Relaxed structures from a DFT study of one H2 molecule in amorphous SiO2 with one OH group to six Si (modelled as Si36O75H6)

They can include metastable forms, forms that only their symmetry keeps from distorting, and reference structures, such as a clean host or a free molecule. Many lattices were held, and may come from another functional. Learned potentials proposed many of the starting structures, and made any amorphous part.

A cell of the film with one added H2 (8 H, 75 O and 36 Si atoms), relaxed in r2SCAN+rVV10:
119
Lattice="11.6697 0.0801 -0.1627 0.0801 11.7104 -0.3259 -0.1618 -0.3244 12.2447" pbc="T T T"
O 9.55 11.679 -0.434
O 7.923 6.948 -0.258
Si 1.915 4.425 0.149
O 0.11 1.055 0.237
Si 1.684 1.302 0.204
O 1.638 8.368 0.205
Si 5.318 2.564 0.525
O 9.558 2.518 0.551
Si 10.314 1.078 0.725
O 6.915 2.666 0.701
O 4.839 1.028 0.798
Si 8.161 7.094 1.329
O 2.344 0.862 1.621
O 4.555 3.498 1.592
O 2.116 4.668 1.73
O 9.588 6.378 1.67
Si 1.263 8.577 1.774
O 0.377 9.923 1.908
O 4.175 10.615 1.852
Si 3.878 0.486 2.005
O 8.272 8.595 1.976
O 6.898 6.358 2.061
O 0.416 7.267 2.224
O 10.445 0.76 2.301
Si 3.554 4.453 2.439
O 4.278 5.873 2.55
O 5.197 8.309 2.59
Si 10.747 6.785 2.749
O 2.591 8.697 2.706
H 0.503 10.52 2.659
Si 5.565 6.763 2.89
Si 4.04 9.387 2.901
O 4.229 1.211 3.389
Si 8.794 8.86 3.507
O 11.125 5.459 3.566
O 11.288 2.843 3.719
O 10.119 7.938 3.716
Si 10.9 1.272 3.756
O 3.252 3.704 3.829
O 9.083 10.403 3.826
O 0.552 0.341 4.397
O 4.259 9.933 4.419
Si 3.786 2.321 4.469
Si 10.791 4.183 4.467
O 5.854 6.513 4.464
O 7.664 8.399 4.572
O 9.203 4.038 4.818
O 9.74 1.054 4.851
Si 8.789 11.578 4.914
O 7.235 0.495 5.105
O 5.108 2.654 5.297
O 2.619 1.713 5.39
Si 6.975 7.203 5.402
H 6.447 0.135 5.529
Si 1.503 0.598 5.703
O 8.09 6.139 5.836
O 2.268 10.898 5.8
O 11.557 4.376 5.888
Si 3.815 10.39 5.909
Si 8.407 4.591 6.119
H 6.789 9.974 6.245
O 9.108 11.038 6.413
O 7.108 3.754 6.5
O 4.599 -0.022 6.738
Si 5.565 3.353 6.661
O 6.285 7.77 6.711
H 6.784 10.426 6.83
O 0.615 1.217 6.886
O 4.657 4.683 6.894
O 4.064 9.178 6.953
O 9.397 4.532 7.412
Si 11.021 4.578 7.4
Si 5.164 8.255 7.739
O 5.403 2.253 7.841
O 2.328 5.686 7.834
O 11.166 10.329 7.827
Si 9.86 11.284 7.815
O 1.125 8.137 7.91
O 11.454 5.979 8.044
Si 3.913 5.458 8.102
Si 4.806 0.79 8.151
O 10.181 1.148 8.223
Si -0.009 1.693 8.292
O 4.474 6.944 8.368
O -0.074 3.294 8.471
Si 1.197 6.628 8.51
Si 0.723 9.493 8.713
O 2.006 10.479 8.715
O 3.399 0.923 8.936
O 5.91 9.053 8.915
H 8.198 5.49 9.007
O 5.816 -0.042 9.088
O 8.978 10.986 9.127
O 4.127 4.476 9.354
O 0.878 1.155 9.511
O 7.386 5.728 9.476
Si 2.177 0.213 9.704
Si 5.83 10.398 9.793
O 1.389 6.758 10.117
O 0.34 9.128 10.247
O 4.441 10.286 10.591
O 7.948 1.404 10.777
O 7.075 10.611 10.802
Si 8.307 -0.194 10.863
Si 4.388 4.313 10.92
H -0.006 4.487 11.08
Si 7.231 5.403 11.051
Si 0.579 7.775 11.124
O 2.284 0.109 11.315
O 4.737 2.753 11.281
O 10.772 7.313 11.348
H 4.242 10.931 11.283
O 8.058 4.034 11.402
O 5.65 5.214 11.378
O 3.035 4.774 11.669
H 10.743 6.513 11.894
Si 8.039 2.523 11.964
O 0.32 4.717 11.96
O 1.81 2.519 12.098

A cell of the film with one added H2 (8 H, 75 O and 36 Si atoms), relaxed in r2SCAN+rVV10:
119
Lattice="11.6697 0.0801 -0.1627 0.0801 11.7104 -0.3259 -0.1618 -0.3244 12.2447" pbc="T T T"
O 9.532 11.653 -0.313
O 7.963 6.89 -0.119
O 1.981 2.793 -0.028
Si 1.943 4.385 0.213
O 1.602 8.49 0.229
Si 1.66 1.256 0.324
O 0.086 1.037 0.431
Si 5.311 2.549 0.528
O 9.542 2.504 0.638
O 6.904 2.62 0.734
O 4.795 1.02 0.783
Si 10.269 1.058 0.867
Si 8.246 7.04 1.457
H 7.34 11.233 1.504
O 4.579 3.505 1.593
O 2.352 0.806 1.722
O 2.194 4.697 1.777
O 9.649 6.275 1.797
Si 1.262 8.559 1.817
O 4.219 10.592 1.895
Si 3.906 0.456 2.038
O 8.442 8.556 2.042
O 0.304 9.841 2.059
H 7.201 11.65 2.107
O 6.974 6.375 2.237
O 0.51 7.163 2.192
O 10.314 0.751 2.449
Si 3.626 4.455 2.491
O 4.371 5.855 2.665
O 5.23 8.318 2.69
O 2.61 8.682 2.715
Si 10.872 6.702 2.796
H 0.37 10.383 2.857
Si 5.622 6.787 3.03
Si 4.048 9.381 2.957
O 4.325 1.209 3.383
Si 8.992 8.79 3.566
O 11.244 5.406 3.668
O 10.337 7.903 3.755
Si 10.704 1.249 3.929
O 11.055 2.826 3.917
O 3.345 3.681 3.872
O 9.266 10.319 3.959
Si 3.829 2.269 4.484
O 4.177 9.934 4.482
O 0.371 0.341 4.567
Si 10.716 4.233 4.621
O 5.862 6.61 4.625
O 7.899 8.238 4.603
O 7.038 -0.054 5.021
O 9.504 1.016 4.991
O 9.12 4.34 4.963
Si 8.675 11.416 5.007
O 2.592 1.655 5.304
O 5.135 2.513 5.376
Si 6.982 7.336 5.543
H 6.339 0.032 5.683
Si 1.446 0.625 5.76
O 2.209 10.931 5.878
O 11.486 4.355 6.046
Si 3.744 10.393 5.971
Si 8.314 4.681 6.336
O 7.827 6.209 6.314
O 7.092 3.684 6.609
O 6.32 8.318 6.612
O 8.889 10.974 6.558
Si 5.545 3.266 6.729
O 4.602 -0.074 6.823
O 4.576 4.557 6.879
O 0.681 1.332 6.979
O 3.927 9.195 7.046
O 9.348 4.566 7.59
Si 10.972 4.563 7.565
Si 5.158 8.36 7.721
O 11.114 10.288 7.779
O 5.36 2.202 7.936
O 2.38 5.728 7.918
O 1.075 8.108 7.938
Si 9.802 11.237 7.864
Si 3.97 5.451 8.079
O 4.676 6.887 8.127
Si 4.772 0.736 8.249
O 10.155 1.094 8.189
O 11.485 5.938 8.199
Si -0.046 1.673 8.371
O 11.507 3.341 8.472
Si 1.22 6.628 8.592
Si 0.645 9.462 8.725
O 1.932 10.437 8.793
O 3.354 0.85 9.025
O 5.796 9.032 9.029
H 8.209 5.578 9.128
O 5.801 -0.069 9.182
O 9.046 10.949 9.25
O 4.247 4.563 9.386
O 0.81 1.101 9.597
O 7.384 5.762 9.598
Si 2.114 0.16 9.796
Si 5.807 10.383 9.898
O 1.454 6.828 10.186
O 0.201 9.103 10.248
O 4.44 10.33 10.739
O 7.974 1.365 10.839
O 7.088 10.567 10.868
Si 8.323 -0.233 10.958
Si 4.417 4.319 10.953
H -0.066 4.257 11.234
Si 7.243 5.386 11.161
Si 0.558 7.801 11.162
O 4.755 2.747 11.28
O 2.199 0.055 11.405
O 10.808 7.221 11.412
H 4.319 11.007 11.419
O 8.06 3.999 11.456
O 5.662 5.199 11.501
O 3.021 4.722 11.654
H 10.881 6.383 11.895
Si 8.04 2.49 12.021
O 0.329 4.644 12.027

A cell of the film with one added H2 (8 H, 75 O and 36 Si atoms), relaxed in r2SCAN+rVV10:
119
Lattice="12.0737 -0.1073 0.0112 -0.1102 12.2191 0.2477 0.0128 0.2441 11.6212" pbc="T T T"
O 5.665 4.128 0.224
O 10.561 4.153 0.226
Si 4.093 4.445 0.203
Si 12.009 3.468 0.321
O 5.138 8.589 0.614
O 11.828 1.923 0.708
O 7.688 2.51 0.681
Si 11.212 7.58 0.668
O 2.618 9.277 0.776
Si 7.324 0.949 0.908
Si 7.139 4.014 0.864
O 7.737 8.4 0.929
O 5.717 0.739 0.954
O 10.337 8.802 1.26
O 0.823 4.332 1.461
Si 4.017 9.214 1.581
O 3.471 4.237 1.681
O 3.238 0.678 1.83
H 0.08 5.956 1.828
O 11.788 6.746 1.944
O 10.251 12.149 1.879
Si 4.716 0.046 2.019
Si 11.44 1.055 2.016
Si 8.882 8.766 1.97
O 4.526 10.679 2.039
O 7.945 0.521 2.37
O 7.098 4.468 2.408
O 0.686 0.393 2.498
Si 2.082 4.066 2.489
O 8.524 10.22 2.549
Si 2.11 0.983 2.944
O 3.787 8.288 2.88
Si 9.053 11.698 2.863
O 1.976 2.589 3.114
H 0.738 7.816 3.084
O 10.845 2.038 3.164
O 8.895 7.659 3.15
O 5.261 0.395 3.494
O 1.952 5.158 3.644
O 1.201 8.45 3.664
Si 7.298 3.95 3.926
O 8.812 3.433 4.093
Si 2.736 8.328 4.126
O 6.263 2.748 4.185
O 2.484 0.285 4.336
Si 10.25 2.807 4.448
O 9.632 11.688 4.383
Si 5.689 1.357 4.716
Si 9.48 7.654 4.661
O 11.255 4.016 4.828
O 10.672 6.583 4.783
O 6.992 5.149 4.946
O 10.039 9.134 4.992
O 3.05 9.642 5.01
O 3.021 7.03 5.058
Si 2.257 5.618 5.183
Si 9.55 10.561 5.544
O 6.804 0.596 5.621
O 4.364 1.617 5.618
O 10.099 1.836 5.736
Si 11.346 5.407 5.657
O 8.296 7.305 5.694
O 5.478 10.478 5.671
Si 3.061 0.665 5.792
O 3.199 4.565 5.947
O 0.827 5.809 5.93
O 8.019 10.505 6.035
Si 7.251 6.167 6.17
Si 3.984 10.128 6.214
Si 6.663 11.289 6.404
O 1.895 1.486 6.533
O 5.856 6.855 6.589
H 2.881 4.04 6.693
O 3.396 11.526 6.804
O 10.457 10.892 6.854
O 10.562 5.299 7.066
H 0.312 10.432 7.101
O 4.191 8.945 7.295
Si 10.171 1.933 7.353
O 7.921 5.375 7.424
Si 5.316 7.86 7.74
O 1.042 10.502 7.733
O 11.729 2.161 7.753
Si 1.204 1.862 7.935
O 9.286 3.167 7.894
O 9.568 0.589 8.025
Si 9.325 4.783 7.968
O 6.496 11.25 8.033
H 11.443 8.019 8.191
O 6.652 8.659 8.223
Si 9.937 11.262 8.375
O 2.05 3.139 8.479
H 10.789 8.021 8.55
O 1.315 0.597 8.92
O 4.583 6.964 8.858
Si 7.156 10.036 8.9
O 8.764 10.264 8.86
Si 0.723 11.263 9.129
O 2.338 5.651 9.271
O 11.185 11.114 9.377
O 9.569 5.234 9.492
Si 2.106 4.123 9.756
Si 3.357 6.782 9.872
O 2.613 8.183 10.101
O 1.519 10.565 10.323
O 0.682 3.976 10.511
O 6.716 9.999 10.473
O 6.651 7.356 10.605
O 3.317 3.721 10.769
H 7.094 6.584 10.993
Si 9.635 5.461 11.075
Si 1.789 9.175 11.072
O 7.98 0.316 11.337
O 3.853 6.208 11.316
H 7.4 11.747 11.27
O 10.231 6.928 11.365
O 0.372 8.479 11.399
Si 6.56 8.698 11.481
O 8.129 5.287 11.678

A cell of the film with one added H2 (8 H, 75 O and 36 Si atoms), relaxed in r2SCAN+rVV10:
119
Lattice="12.0737 -0.1073 0.0112 -0.1102 12.2191 0.2477 0.0128 0.2441 11.6212" pbc="T T T"
O 5.664 4.122 0.219
O 10.558 4.15 0.231
Si 4.092 4.441 0.202
Si 12.01 3.47 0.319
O 5.133 8.591 0.607
O 11.832 1.925 0.705
O 7.688 2.509 0.681
Si 11.211 7.581 0.663
O 2.613 9.278 0.778
Si 7.321 0.948 0.907
Si 7.137 4.012 0.863
O 7.731 8.403 0.927
O 5.714 0.74 0.953
O 10.335 8.802 1.253
O 0.826 4.335 1.458
Si 4.015 9.215 1.578
O 3.475 4.237 1.683
O 3.234 0.676 1.828
H 0.083 5.96 1.825
O 11.79 6.751 1.94
O 10.248 12.157 1.876
Si 4.713 0.047 2.018
Si 11.44 1.06 2.014
Si 8.881 8.767 1.965
O 4.526 10.679 2.038
O 7.941 0.52 2.369
O 7.093 4.467 2.407
O 0.683 0.394 2.498
Si 2.083 4.066 2.487
O 8.526 10.222 2.545
Si 2.107 0.982 2.942
O 3.788 8.286 2.877
Si 9.052 11.7 2.861
O 1.975 2.589 3.111
O 8.894 7.659 3.144
H 0.738 7.818 3.079
O 10.847 2.046 3.16
O 5.256 0.398 3.493
O 1.952 5.158 3.642
O 1.201 8.451 3.66
Si 7.293 3.95 3.925
O 8.806 3.428 4.091
Si 2.735 8.328 4.122
O 6.255 2.752 4.185
O 2.482 0.285 4.334
Si 10.246 2.807 4.447
O 9.631 11.691 4.38
Si 5.683 1.36 4.717
Si 9.476 7.657 4.656
O 11.243 4.019 4.84
O 10.667 6.585 4.783
O 6.991 5.149 4.947
O 10.035 9.136 4.989
O 3.049 9.643 5.005
O 3.021 7.03 5.055
Si 2.256 5.619 5.179
Si 9.546 10.564 5.542
O 6.8 0.601 5.622
O 4.359 1.619 5.618
O 10.098 1.829 5.73
Si 11.343 5.414 5.661
O 8.288 7.313 5.686
O 5.475 10.483 5.668
Si 3.057 0.665 5.79
O 3.199 4.567 5.943
O 0.826 5.81 5.926
O 8.015 10.511 6.032
Si 7.25 6.171 6.167
Si 3.981 10.13 6.21
Si 6.659 11.294 6.403
O 1.889 1.486 6.53
O 5.852 6.853 6.589
H 2.89 4.042 6.693
O 3.389 11.525 6.802
O 10.453 10.891 6.853
O 10.568 5.322 7.077
H 0.315 10.42 7.098
Si 10.17 1.935 7.346
O 4.19 8.946 7.29
O 7.926 5.386 7.421
O 11.726 2.165 7.749
Si 5.315 7.862 7.737
O 1.04 10.487 7.737
Si 1.2 1.862 7.932
O 9.286 3.175 7.876
H 5.065 4.122 7.896
O 9.568 0.593 8.024
Si 9.327 4.79 7.967
O 6.491 11.253 8.032
O 6.651 8.661 8.218
H 5.193 3.626 8.438
Si 9.935 11.264 8.373
O 2.046 3.135 8.481
O 1.308 0.594 8.914
O 4.583 6.97 8.858
Si 7.153 10.037 8.897
O 8.76 10.268 8.856
Si 0.721 11.258 9.127
O 2.342 5.648 9.268
O 11.182 11.108 9.374
O 9.565 5.224 9.496
Si 2.105 4.122 9.755
Si 3.358 6.781 9.872
O 2.614 8.181 10.105
O 1.52 10.566 10.322
O 0.679 3.984 10.508
O 6.714 10 10.47
O 6.649 7.357 10.602
O 3.309 3.715 10.776
H 7.093 6.584 10.99
Si 9.633 5.458 11.078
Si 1.788 9.175 11.07
O 7.976 0.315 11.336
O 3.855 6.205 11.314
H 7.396 11.744 11.271
O 10.232 6.924 11.363
O 0.369 8.481 11.392
Si 6.556 8.699 11.477
O 8.127 5.287 11.68

A cell of the film with one added H2 (8 H, 75 O and 36 Si atoms), relaxed in r2SCAN+rVV10:
119
Lattice="12.0737 -0.1073 0.0112 -0.1102 12.2191 0.2477 0.0128 0.2441 11.6212" pbc="T T T"
O 5.67 4.125 0.23
O 10.563 4.143 0.232
Si 4.098 4.439 0.208
Si 12.014 3.462 0.324
O 5.144 8.578 0.614
O 11.835 1.917 0.712
O 7.695 2.506 0.685
Si 11.217 7.568 0.676
O 2.627 9.284 0.779
Si 7.315 0.949 0.914
Si 7.144 4.01 0.872
O 7.743 8.393 0.927
O 5.706 0.762 0.97
O 10.344 8.795 1.261
O 0.828 4.327 1.463
Si 4.029 9.213 1.58
O 3.477 4.23 1.686
O 3.223 0.648 1.831
H 0.08 5.947 1.839
O 10.239 12.159 1.878
Si 4.711 0.042 2.023
Si 11.435 1.056 2.02
O 11.783 6.734 1.956
Si 8.888 8.761 1.969
O 4.551 10.674 2.036
O 7.932 0.513 2.374
O 7.104 4.461 2.416
O 0.673 0.384 2.509
Si 2.086 4.055 2.491
O 8.528 10.216 2.545
Si 2.102 0.968 2.947
O 3.795 8.289 2.881
Si 9.046 11.697 2.863
O 1.98 2.576 3.109
H 0.738 7.809 3.086
O 10.846 2.047 3.164
O 8.898 7.656 3.15
O 5.243 0.392 3.503
O 1.952 5.144 3.649
O 1.206 8.449 3.655
Si 7.291 3.941 3.935
O 8.799 3.409 4.111
Si 2.738 8.325 4.122
O 6.244 2.748 4.188
O 2.474 0.277 4.343
O 9.627 11.69 4.382
Si 10.247 2.802 4.456
Si 5.673 1.357 4.723
Si 9.478 7.655 4.662
O 11.237 4.021 4.843
O 10.676 6.591 4.79
O 6.991 5.143 4.954
O 10.031 9.137 4.996
O 3.049 9.638 5.01
O 3.021 7.024 5.051
Si 2.259 5.612 5.184
Si 9.543 10.566 5.546
O 6.792 0.599 5.627
O 4.35 1.616 5.626
O 10.118 1.821 5.739
Si 11.345 5.414 5.666
O 8.292 7.304 5.692
O 5.473 10.477 5.679
Si 3.05 0.659 5.798
O 0.829 5.802 5.931
O 3.206 4.567 5.954
O 8.013 10.513 6.039
Si 7.249 6.167 6.173
Si 3.978 10.124 6.218
Si 6.655 11.293 6.411
O 1.882 1.477 6.539
O 5.853 6.856 6.59
H 2.887 4.033 6.693
O 3.385 11.519 6.809
O 10.452 10.894 6.856
O 10.566 5.325 7.081
H 0.314 10.418 7.105
O 4.184 8.939 7.297
Si 10.176 1.933 7.356
O 7.922 5.382 7.43
Si 5.313 7.858 7.742
O 1.036 10.483 7.746
O 11.729 2.16 7.772
Si 1.203 1.855 7.946
O 9.29 3.175 7.875
O 9.564 0.593 8.031
Si 9.326 4.789 7.971
O 6.49 11.254 8.041
O 6.646 8.662 8.224
Si 9.931 11.265 8.376
O 2.056 3.129 8.487
O 1.314 0.586 8.927
O 4.586 6.959 8.861
Si 7.152 10.036 8.903
O 8.759 10.265 8.857
Si 0.715 11.253 9.135
O 2.342 5.645 9.277
O 11.177 11.11 9.379
O 9.566 5.221 9.501
Si 2.112 4.117 9.762
Si 3.361 6.777 9.878
O 2.623 8.181 10.109
O 1.502 10.555 10.335
H 3.813 11.845 10.424
H 4.556 11.892 10.377
O 0.687 3.971 10.514
O 6.721 9.996 10.478
O 6.658 7.352 10.601
O 3.322 3.713 10.775
H 7.097 6.578 10.991
Si 9.638 5.453 11.082
Si 1.794 9.168 11.081
O 7.957 0.313 11.339
O 3.858 6.203 11.321
H 7.384 11.733 11.285
O 10.24 6.918 11.369
O 0.386 8.458 11.414
Si 6.565 8.691 11.48
O 8.133 5.285 11.688

A cell of the film with one added H2 (8 H, 75 O and 36 Si atoms), relaxed in r2SCAN+rVV10:
119
Lattice="12.0737 -0.1073 0.0112 -0.1102 12.2191 0.2477 0.0128 0.2441 11.6212" pbc="T T T"
O 5.657 4.128 0.217
O 10.549 4.14 0.236
Si 4.085 4.447 0.197
Si 12.005 3.467 0.324
O 5.133 8.589 0.61
O 11.838 1.919 0.707
O 7.678 2.507 0.682
Si 11.214 7.576 0.656
O 2.611 9.275 0.779
Si 7.319 0.944 0.907
Si 7.129 4.011 0.862
O 7.733 8.395 0.926
O 5.713 0.73 0.956
O 10.336 8.798 1.243
O 0.816 4.333 1.465
Si 4.013 9.209 1.58
O 3.466 4.237 1.676
O 3.235 0.671 1.834
H 0.084 5.959 1.825
O 11.795 6.751 1.935
O 10.251 12.152 1.875
Si 4.712 0.039 2.022
Si 11.443 1.055 2.015
Si 8.885 8.762 1.96
O 4.522 10.671 2.044
O 7.944 0.515 2.367
O 7.085 4.467 2.406
O 0.685 0.39 2.504
Si 2.079 4.064 2.488
O 8.529 10.216 2.54
Si 2.108 0.98 2.949
O 3.785 8.277 2.876
Si 9.055 11.695 2.858
O 1.975 2.587 3.111
O 8.903 7.655 3.14
H 0.737 7.815 3.079
O 10.848 2.044 3.158
O 5.258 0.388 3.497
O 1.951 5.154 3.646
O 1.2 8.445 3.664
Si 7.293 3.946 3.921
O 8.81 3.433 4.081
Si 2.735 8.321 4.124
O 6.264 2.741 4.181
O 2.482 0.288 4.343
Si 10.244 2.804 4.444
O 9.635 11.682 4.378
Si 5.688 1.352 4.717
Si 9.481 7.649 4.653
O 11.245 4.01 4.845
O 10.672 6.577 4.78
O 6.988 5.141 4.947
O 10.039 9.128 4.991
O 3.053 9.637 5.004
O 3.02 7.025 5.059
Si 2.256 5.613 5.184
Si 9.55 10.557 5.541
O 6.804 0.591 5.622
O 4.366 1.617 5.621
O 10.087 1.823 5.723
Si 11.344 5.407 5.663
O 8.292 7.301 5.682
O 5.481 10.47 5.666
Si 3.065 0.663 5.798
O 3.197 4.559 5.949
O 0.826 5.803 5.931
O 8.02 10.503 6.032
Si 7.249 6.165 6.165
Si 3.987 10.122 6.208
Si 6.663 11.284 6.402
O 1.901 1.481 6.544
O 5.854 6.853 6.584
H 2.876 4.037 6.696
O 3.399 11.519 6.8
O 10.456 10.885 6.854
O 10.563 5.319 7.077
H 0.316 10.442 7.105
Si 10.164 1.929 7.34
O 4.191 8.94 7.291
O 7.921 5.379 7.423
O 11.722 2.155 7.737
Si 5.315 7.855 7.736
O 1.042 10.517 7.741
Si 1.197 1.867 7.936
O 9.284 3.169 7.872
O 9.561 0.587 8.018
Si 9.323 4.784 7.967
O 6.494 11.243 8.03
O 6.652 8.652 8.222
Si 9.933 11.26 8.372
O 2.027 3.157 8.473
H 4.669 1.483 8.654
O 1.302 0.611 8.935
O 4.581 6.958 8.854
Si 7.155 10.029 8.898
O 8.762 10.26 8.856
H 4.236 1.03 9.057
Si 0.717 11.274 9.137
O 2.326 5.664 9.272
O 11.178 11.114 9.378
O 9.562 5.214 9.497
Si 2.092 4.135 9.754
Si 3.354 6.789 9.87
O 2.623 8.197 10.097
O 1.516 10.575 10.33
O 0.671 3.989 10.513
O 6.715 9.995 10.471
O 6.643 7.351 10.605
O 3.305 3.727 10.762
H 7.09 6.58 10.991
Si 9.63 5.45 11.079
Si 1.789 9.179 11.068
O 7.978 0.315 11.335
O 3.847 6.213 11.314
H 7.399 11.745 11.267
O 10.236 6.914 11.361
O 0.372 8.475 11.382
Si 6.555 8.694 11.479
O 8.123 5.284 11.68

A cell of the film with one added H2 (8 H, 75 O and 36 Si atoms), relaxed in r2SCAN+rVV10:
119
Lattice="12.0737 -0.1073 0.0112 -0.1102 12.2191 0.2477 0.0128 0.2441 11.6212" pbc="T T T"
O 10.557 4.169 0.204
Si 11.997 3.47 0.327
O 5.666 4.056 0.306
Si 4.1 4.388 0.258
H 11.883 10.996 0.453
H 0.51 11.344 0.512
Si 11.162 7.628 0.577
O 5.043 8.591 0.558
O 11.795 1.934 0.736
O 7.714 2.475 0.685
O 2.525 9.294 0.718
Si 7.277 0.933 0.922
Si 7.164 3.978 0.886
O 5.661 0.791 0.963
O 7.628 8.417 0.97
O 10.254 8.824 1.174
O 0.806 4.346 1.462
Si 3.929 9.239 1.522
O 10.297 -0.041 1.654
O 3.454 4.237 1.732
O 3.166 0.709 1.835
H 0.075 6.03 1.756
O 11.806 6.831 1.845
Si 8.833 8.764 1.949
O 4.447 10.71 1.947
Si 4.645 0.066 1.995
Si 11.38 1.079 2.044
O 7.871 0.493 2.391
O 7.188 4.442 2.427
Si 2.046 4.081 2.512
O 0.616 0.428 2.571
O 8.499 10.207 2.566
O 3.704 8.34 2.841
Si 8.999 11.693 2.88
Si 2.057 1.005 2.974
H 0.697 7.89 3.041
O 8.904 7.636 3.106
O 10.76 2.074 3.165
O 1.928 2.611 3.154
O 5.197 0.353 3.483
O 1.898 5.186 3.651
O 1.139 8.486 3.675
Si 7.276 3.923 3.954
O 6.246 2.701 4.121
Si 2.681 8.365 4.111
O 2.463 0.284 4.344
O 8.78 3.439 4.255
O 9.581 11.676 4.397
Si 10.234 2.798 4.502
Si 9.462 7.621 4.625
Si 5.662 1.325 4.685
O 10.664 6.559 4.75
O 11.256 3.996 4.873
O 6.875 5.115 4.95
O 2.987 7.063 5.032
O 9.998 9.105 4.981
O 3.01 9.663 5.013
Si 2.232 5.65 5.181
Si 9.5 10.528 5.537
O 6.782 0.562 5.584
O 4.356 1.617 5.604
O 8.267 7.245 5.635
Si 11.333 5.41 5.665
O 5.444 10.448 5.674
Si 3.051 0.667 5.793
O 10.147 1.778 5.759
O 3.201 4.613 5.934
O 0.809 5.825 5.95
O 7.973 10.458 6.031
Si 7.203 6.143 6.149
Si 3.947 10.124 6.223
Si 6.63 11.266 6.395
O 1.891 1.503 6.526
O 5.833 6.872 6.581
H 2.894 4.047 6.653
O 10.403 10.86 6.845
O 3.396 11.537 6.817
H 0.218 10.477 6.956
O 10.527 5.334 7.065
O 4.149 8.937 7.305
Si 10.203 1.922 7.374
O 7.883 5.347 7.397
O 0.992 10.56 7.532
Si 5.292 7.863 7.739
O 11.75 2.212 7.776
Si 1.207 1.843 7.94
O 9.283 3.155 7.858
Si 9.293 4.772 7.945
O 6.476 11.257 8.026
O 9.644 0.576 8.081
O 6.623 8.669 8.224
Si 9.939 11.224 8.382
O 2.101 3.054 8.537
O 1.269 0.543 8.877
O 4.588 6.952 8.862
Si 7.127 10.044 8.903
O 8.735 10.27 8.877
Si 0.735 11.2 8.999
O 2.4 5.552 9.278
O 11.212 10.976 9.334
O 9.523 5.205 9.474
Si 2.135 4.047 9.801
Si 3.385 6.702 9.887
O 2.574 8.05 10.143
O 1.644 10.457 10.077
O 0.691 3.943 10.525
O 6.675 10.006 10.473
O 6.635 7.361 10.609
O 3.315 3.646 10.849
H 7.063 6.59 11.015
Si 1.757 9.145 10.985
Si 9.608 5.454 11.051
O 3.908 6.138 11.322
O 10.188 6.932 11.315
O 0.275 8.575 11.272
H 7.317 11.707 11.294
O 7.911 0.267 11.365
Si 6.494 8.703 11.477
O 8.109 5.266 11.669

A cell of the film with one added H2 (8 H, 75 O and 36 Si atoms), relaxed in r2SCAN+rVV10:
119
Lattice="12.0737 -0.1073 0.0112 -0.1102 12.2191 0.2477 0.0128 0.2441 11.6212" pbc="T T T"
O 10.603 4.125 0.235
O 5.71 4.183 0.231
Si 4.129 4.452 0.216
Si -0.019 3.55 0.311
O 5.239 8.571 0.635
O 11.876 1.901 0.717
O 7.703 2.55 0.737
Si 11.29 7.525 0.765
O 2.728 9.326 0.751
Si 7.264 1.004 0.902
Si 7.171 4.062 0.898
O 7.849 8.365 0.866
O 5.651 0.856 0.972
O 10.422 8.719 1.412
O 0.878 4.302 1.459
O 10.313 -0.011 1.609
Si 4.114 9.231 1.574
O 3.52 4.211 1.695
O 3.182 0.562 1.826
H 0.163 5.867 1.864
Si 4.706 0.058 2.017
Si 11.428 1.066 2.027
O 11.85 6.645 2.011
Si 8.913 8.734 1.991
O 4.655 10.693 2.011
O 7.875 0.479 2.334
O 7.116 4.518 2.441
O 0.638 0.364 2.541
Si 2.127 4.023 2.495
O 8.538 10.208 2.511
Si 9.017 11.701 2.828
O 3.849 8.323 2.879
Si 2.085 0.925 2.952
O 2.011 2.538 3.095
H 0.776 7.767 3.096
O 10.86 2.075 3.163
O 8.819 7.651 3.191
O 5.22 0.425 3.499
O 1.247 8.45 3.612
O 1.985 5.1 3.661
Si 7.3 3.961 3.948
O 8.799 3.399 4.109
Si 2.772 8.334 4.104
O 6.24 2.774 4.179
O 9.605 11.715 4.343
O 2.469 0.251 4.351
Si 10.258 2.821 4.458
Si 5.662 1.385 4.717
Si 9.451 7.67 4.683
O 11.234 4.052 4.838
O 10.661 6.618 4.798
O 7.027 5.146 4.992
O 3.048 7.022 5.018
O 10.015 9.158 4.966
O 3.057 9.642 5.009
Si 2.275 5.619 5.183
Si 9.542 10.594 5.511
O 6.777 0.619 5.619
O 4.336 1.643 5.616
O 10.148 1.846 5.748
Si 11.348 5.443 5.662
O 8.296 7.325 5.748
O 5.481 10.483 5.668
Si 3.054 0.663 5.793
O 0.835 5.838 5.904
O 3.214 4.603 5.998
O 8.017 10.546 6.017
Si 7.263 6.171 6.213
Si 3.989 10.13 6.214
Si 6.656 11.312 6.398
O 1.881 1.482 6.528
O 5.853 6.839 6.614
H 2.882 4.045 6.712
O 10.474 10.933 6.798
O 3.412 11.533 6.808
O 10.585 5.346 7.087
H 0.395 10.392 7.072
O 4.193 8.943 7.293
Si 10.204 1.949 7.366
O 7.943 5.392 7.47
Si 5.32 7.864 7.748
O 1.1 10.449 7.733
O 11.755 2.167 7.797
Si 1.228 1.85 7.949
O 9.325 3.192 7.897
O 9.587 0.602 8.024
Si 9.358 4.808 7.993
O 6.501 11.264 8.029
O 6.658 8.67 8.206
Si 9.957 11.272 8.324
O 2.098 3.112 8.493
O 8.785 10.262 8.782
O 1.354 0.566 8.908
O 4.597 6.981 8.882
Si 7.179 10.043 8.875
Si 0.754 11.234 9.109
O 2.369 5.635 9.277
O 11.214 11.101 9.305
O 9.611 5.246 9.521
Si 2.152 4.106 9.764
Si 3.368 6.78 9.887
O 2.614 8.175 10.114
O 1.501 10.542 10.336
O 0.727 3.95 10.514
O 6.767 9.997 10.457
O 6.702 7.35 10.571
O 3.368 3.719 10.777
H 7.145 6.577 10.958
Si 9.692 5.461 11.105
Si 1.832 9.179 11.105
H 7.317 11.819 11.237
O 7.854 0.428 11.262
O 3.855 6.213 11.338
H 9.731 10.492 11.262
O 10.323 6.911 11.411
H 9.494 11.173 11.436
O 0.45 8.469 11.528
Si 6.638 8.687 11.458
O 8.186 5.312 11.715
